Relaxed structures from a DFT study of a free-standing (101) film of 8 cation layers cut from polar orthorhombic (Pca21) ZrO2; polar axis c, 1×2 cell, with 3 × (OH⁻ added on the positive face and H⁺ added on the negative face) per 74 Å² cell

They can include metastable forms, forms that only their symmetry keeps from distorting, and reference structures, such as a clean host or a free molecule. Many lattices were held, and may come from another functional. Learned potentials proposed many of the starting structures, and made any amorphous part.

A film (6 H, 67 O and 32 Zr atoms), relaxed in r2SCAN+rVV10:
105
Lattice="5.0622 0 0 0 14.6506 0 0 0 30.8" pbc="T T F"
O 0.65 6.083 6.993
H 4.742 6.068 6.978
H 4.298 1.615 7.113
H 4.577 9.328 7.098
O 0.479 9.326 7.207
O 1.785 13.095 7.55
O 4.531 1.054 7.86
O 2.128 2.342 7.928
O 2.843 5.949 8.145
O 2.741 9.472 8.144
Zr 1.342 11.19 8.141
Zr 1.44 4.324 8.169
Zr 1.392 0.319 8.341
Zr 1.536 7.657 8.328
O 4.62 3.929 8.613
O 4.552 11.477 8.773
O 0.611 6.363 9.627
Zr 3.762 2.341 9.715
O 2.855 0.257 9.813
O 0.511 13.882 9.774
Zr 3.747 9.704 9.938
O 2.298 3.984 9.957
O 2.898 7.673 9.986
O 0.555 8.934 9.96
O 2.197 11.34 9.964
Zr 3.789 5.694 10.078
O 0.558 1.76 10.25
Zr 3.831 13.004 10.226
O 4.567 4.141 11.22
O 4.543 11.426 11.318
Zr 1.33 0.35 11.592
Zr 1.354 7.634 11.587
O 2.846 1.996 11.686
O 2.307 5.671 11.784
O 2.75 9.407 11.766
O 2.322 13 11.826
Zr 1.346 3.68 11.886
O 4.584 6.869 11.955
Zr 1.371 11.076 11.995
O 4.564 14.162 12.025
O 0.425 9.36 12.774
O 0.487 2.03 12.881
Zr 3.714 5.703 13.422
Zr 3.697 13.05 13.517
O 2.263 0.121 13.578
O 2.759 3.694 13.62
O 2.28 7.469 13.553
Zr 3.702 1.779 13.658
O 0.453 4.776 13.676
Zr 3.713 9.091 13.705
O 2.755 11.033 13.698
O 0.46 12.118 13.75
O 4.634 7.438 14.643
O 4.592 0.099 14.664
Zr 1.367 3.813 15.275
Zr 1.374 11.128 15.343
O 2.774 5.562 15.363
O 2.748 12.881 15.433
O 2.291 1.806 15.472
O 4.641 2.823 15.484
Zr 1.374 7.22 15.511
O 2.329 9.123 15.503
O 4.677 10.115 15.498
Zr 1.338 14.558 15.51
O 0.437 5.489 16.355
O 0.412 12.816 16.439
Zr 3.677 1.939 17.071
Zr 3.747 9.214 17.12
O 2.328 3.681 17.214
O 2.35 10.978 17.246
O 0.356 0.854 17.302
Zr 3.738 5.309 17.291
O 2.808 7.228 17.325
Zr 3.698 12.651 17.34
O 2.746 14.565 17.324
O 0.46 8.197 17.357
O 4.661 3.574 18.218
O 4.672 10.894 18.256
Zr 1.322 0.024 18.905
O 2.659 1.786 19.026
O 4.804 6.202 19.034
Zr 1.459 7.339 18.972
O 2.364 5.353 19.121
O 2.749 9.132 19.051
O 2.206 12.692 19.104
Zr 1.382 10.728 19.202
O 4.626 13.568 19.163
Zr 1.292 3.51 19.298
O 0.33 1.65 20.016
O 0.486 8.877 20.111
Zr 3.79 5.358 20.615
Zr 3.561 12.859 20.698
Zr 3.614 1.559 20.819
O 0.446 4.467 20.894
O 2.303 14.558 20.869
O 3.006 7.25 20.972
Zr 3.783 9.162 21.002
O 2.677 10.96 20.973
O 0.152 11.493 20.979
O 2.947 3.422 21.052
H 0.801 11.4 21.687
H 0.441 14.44 21.901
O 4.532 14.428 21.91
O 4.215 9.173 22.913
H 3.997 8.984 23.822

A film (6 H, 67 O and 32 Zr atoms), relaxed in r2SCAN+rVV10:
105
Lattice="5.0622 0 0 0 14.6506 0 0 0 29" pbc="T T F"
O 0.643 6.077 7.031
H 4.734 6.061 7.019
H 4.291 1.61 7.143
H 4.577 9.322 7.121
O 0.479 9.321 7.234
O 1.783 13.091 7.578
O 4.529 1.053 7.891
O 2.126 2.338 7.957
Zr 1.439 4.318 8.204
O 2.839 5.941 8.177
O 2.74 9.467 8.171
Zr 1.34 11.186 8.168
Zr 1.39 0.315 8.37
Zr 1.533 7.652 8.359
O 4.619 3.928 8.659
O 4.55 11.473 8.798
Zr 3.76 2.333 9.748
O 0.61 6.363 9.665
O 2.853 0.253 9.841
O 0.51 13.878 9.803
O 2.299 3.976 9.993
O 2.898 7.667 10.013
O 0.554 8.931 9.983
Zr 3.746 9.7 9.962
O 2.196 11.337 9.99
Zr 3.788 5.688 10.113
O 0.556 1.757 10.282
Zr 3.83 13 10.255
O 4.568 4.148 11.273
O 4.541 11.422 11.344
Zr 1.332 0.347 11.625
Zr 1.349 7.627 11.615
O 2.849 1.991 11.718
O 2.304 5.663 11.814
O 2.747 9.401 11.788
Zr 1.349 3.676 11.924
O 2.322 12.998 11.853
O 4.577 6.872 11.992
Zr 1.37 11.072 12.02
O 4.565 14.159 12.054
O 0.423 9.354 12.793
O 0.491 2.024 12.911
Zr 3.713 5.694 13.457
Zr 3.7 13.045 13.545
O 2.27 0.117 13.612
O 2.272 7.455 13.579
Zr 3.708 1.77 13.694
O 2.758 3.683 13.659
O 0.458 4.784 13.734
Zr 3.708 9.081 13.717
O 2.754 11.03 13.719
O 0.464 12.115 13.771
O 4.606 0.089 14.697
O 4.617 7.436 14.677
Zr 1.377 3.803 15.322
O 2.778 5.547 15.401
Zr 1.375 11.127 15.362
O 2.312 1.794 15.518
O 4.662 2.798 15.507
Zr 1.363 7.203 15.537
O 2.315 9.118 15.511
O 4.667 10.12 15.495
O 2.76 12.878 15.462
Zr 1.348 14.557 15.551
O 0.44 5.495 16.432
O 0.431 12.809 16.463
Zr 3.713 1.934 17.114
Zr 3.744 9.198 17.094
O 2.349 3.667 17.244
Zr 3.718 5.3 17.349
O 2.776 7.213 17.344
O 2.361 10.973 17.269
O 0.383 0.835 17.356
O 0.43 8.204 17.35
Zr 3.716 12.646 17.366
O 2.772 14.547 17.381
O 4.7 3.566 18.218
O 4.714 10.89 18.23
Zr 1.371 0.003 18.969
Zr 1.407 7.284 18.987
O 2.743 9.118 19.04
O 2.695 1.787 19.073
O 4.696 6.287 19.135
O 2.363 5.317 19.173
Zr 1.366 10.752 19.204
O 2.316 12.637 19.17
O 4.698 13.518 19.205
Zr 1.311 3.492 19.34
O 0.358 1.62 20.059
O 0.412 9.01 20.078
Zr 3.783 5.414 20.769
Zr 3.656 12.822 20.765
Zr 3.643 1.574 20.871
O 0.389 4.417 20.888
O 2.398 7.263 20.869
Zr 3.669 8.865 20.854
O 2.378 14.541 20.89
O 0.486 11.793 21.005
O 2.939 3.425 21.132
O 2.989 10.777 21.155
H 0.823 11.339 21.784
O 4.605 7.121 21.937
H 0.513 7.106 21.964
H 0.464 14.406 21.981
O 4.556 14.421 21.973

A film (6 H, 67 O and 32 Zr atoms), relaxed in r2SCAN+rVV10:
105
Lattice="5.0622 0 0 0 14.6506 0 0 0 30.8" pbc="T T F"
O 0.651 6.074 6.993
H 4.743 6.059 6.979
H 4.297 1.603 7.11
H 4.579 9.317 7.097
O 0.481 9.315 7.206
O 1.786 13.084 7.55
O 4.532 1.044 7.858
O 2.13 2.332 7.929
O 2.845 5.94 8.144
O 2.744 9.461 8.143
Zr 1.344 11.18 8.14
Zr 1.442 4.315 8.169
Zr 1.393 0.31 8.342
Zr 1.538 7.648 8.327
O 4.621 3.919 8.613
O 4.554 11.466 8.771
O 0.614 6.352 9.626
Zr 3.764 2.331 9.713
O 2.858 0.246 9.812
O 0.514 13.868 9.774
Zr 3.75 9.694 9.937
O 2.3 3.974 9.957
O 2.901 7.662 9.985
O 0.558 8.923 9.958
O 2.199 11.329 9.963
Zr 3.792 5.684 10.076
O 0.559 1.745 10.245
Zr 3.833 12.993 10.225
O 4.57 4.129 11.219
O 4.545 11.415 11.317
Zr 1.332 0.339 11.591
Zr 1.357 7.623 11.586
O 2.847 1.986 11.685
O 2.309 5.661 11.783
O 2.753 9.397 11.764
O 2.325 12.989 11.826
Zr 1.35 3.67 11.886
O 4.587 6.858 11.953
Zr 1.373 11.066 11.994
O 4.566 14.151 12.024
O 0.427 9.349 12.772
O 0.489 2.02 12.879
Zr 3.717 5.692 13.421
Zr 3.7 13.04 13.517
O 2.265 0.111 13.578
O 2.761 3.683 13.619
O 2.283 7.457 13.552
Zr 3.704 1.769 13.657
O 0.456 4.765 13.676
Zr 3.715 9.08 13.703
O 2.758 11.022 13.697
O 0.463 12.108 13.748
O 4.636 7.426 14.64
O 4.594 0.089 14.663
Zr 1.37 3.802 15.275
Zr 1.376 11.117 15.34
O 2.777 5.55 15.361
O 2.751 12.87 15.431
O 2.294 1.796 15.472
O 4.644 2.812 15.483
Zr 1.376 7.209 15.508
O 2.332 9.112 15.5
O 4.679 10.104 15.495
Zr 1.34 14.547 15.509
O 0.44 5.478 16.355
O 0.414 12.805 16.437
Zr 3.68 1.928 17.071
Zr 3.749 9.203 17.117
O 2.331 3.671 17.214
O 2.353 10.966 17.244
O 0.358 0.842 17.301
Zr 3.74 5.299 17.29
O 2.81 7.217 17.321
Zr 3.7 12.639 17.338
O 2.749 14.554 17.323
O 0.463 8.185 17.353
O 4.663 3.564 18.217
O 4.676 10.882 18.252
Zr 1.325 0.012 18.904
O 2.661 1.775 19.023
O 4.804 6.193 19.033
Zr 1.459 7.329 18.967
O 2.752 9.12 19.049
O 2.366 5.345 19.119
O 2.21 12.68 19.102
Zr 1.386 10.717 19.2
O 4.628 13.556 19.162
Zr 1.296 3.501 19.296
O 0.334 1.64 20.014
O 0.489 8.866 20.108
Zr 3.792 5.348 20.615
Zr 3.564 12.848 20.698
Zr 3.617 1.55 20.816
O 0.449 4.458 20.892
O 2.306 14.547 20.867
O 2.95 3.412 21.048
O 3.015 7.239 20.982
Zr 3.788 9.149 21.004
O 2.682 10.947 20.972
O 0.157 11.484 20.976
H 0.803 11.388 21.686
H 0.443 14.429 21.899
O 4.535 14.418 21.909
O 4.238 9.165 22.911
H 4.033 8.963 23.821
